Relaxed point defects in VMoC (P3m1)

Each is one defect in a periodic cell, named by the atoms that it adds and removes. Nearby atoms may have rearranged, and its site needn't be the most stable one. Unless it was free, the lattice is the bulk crystal's, which may come from another functional.

One interstitial Be atom (BeC24Mo24V24), relaxed in r2SCAN with the lattice free:
73
Lattice="0 0 9.1312 8.9499 5.1672 0 -8.9499 5.1672 0" pbc="T T T"
V -1.506 2.601 0.009
V 4.493 2.601 0.009
V 1.493 7.741 0.009
Be 1.493 0.87 0.911
Mo -2.984 1.733 2.271
Mo -0.026 1.746 2.332
Mo 3.012 1.746 2.332
Mo -4.466 4.31 2.268
Mo -1.493 4.315 2.271
Mo 1.493 4.323 2.268
Mo 4.48 4.315 2.271
Mo 7.452 4.31 2.268
Mo -2.979 6.9 2.271
Mo 0.002 6.895 2.271
Mo 2.984 6.895 2.271
Mo 1.493 9.45 2.332
C -5.948 3.444 3.52
C -2.982 3.453 3.497
C 0.002 3.473 3.52
C 2.984 3.473 3.52
C 5.969 3.453 3.497
C -4.457 6.027 3.52
C -1.49 6.037 3.494
C 1.493 6.036 3.497
C 4.477 6.037 3.494
C 7.443 6.027 3.52
C -0.015 8.611 3.52
C 1.493 0.87 3.564
V -4.471 2.586 4.565
V -1.502 2.599 4.579
V 1.493 2.603 4.584
V 4.488 2.599 4.579
V -5.955 5.17 4.584
V -2.976 5.177 4.565
V -0.002 5.18 4.565
V 2.989 5.18 4.565
V 5.962 5.177 4.565
V 8.942 5.17 4.584
V 1.493 7.746 4.579
V -1.492 7.754 4.565
Mo -2.98 1.726 6.826
Mo -4.456 4.304 6.823
Mo -1.486 4.315 6.826
Mo 1.493 4.334 6.823
Mo 4.472 4.315 6.826
Mo 7.443 4.304 6.823
Mo -2.983 6.894 6.826
Mo -0.001 6.902 6.826
Mo 2.988 6.902 6.826
Mo 0.015 1.723 6.872
Mo 2.971 1.723 6.872
Mo -7.457 4.33 6.872
C -0.024 3.48 8.046
C 3.011 3.48 8.046
C -4.438 6.046 8.046
C -1.49 6.037 8.049
C 4.477 6.037 8.049
C 7.424 6.046 8.046
C -0.009 8.585 8.046
C 2.995 8.585 8.046
C -2.97 3.447 8.059
C 5.957 3.447 8.059
C 1.493 6.05 8.059
C 1.493 0.87 8.171
V -4.46 2.577 9.125
V 1.493 2.751 9.086
V -5.827 5.096 9.086
V 8.814 5.096 9.086
V -2.962 5.171 9.125
V -0.004 5.195 9.125
V 2.991 5.195 9.125
V 5.949 5.171 9.125
V -1.504 7.745 9.125
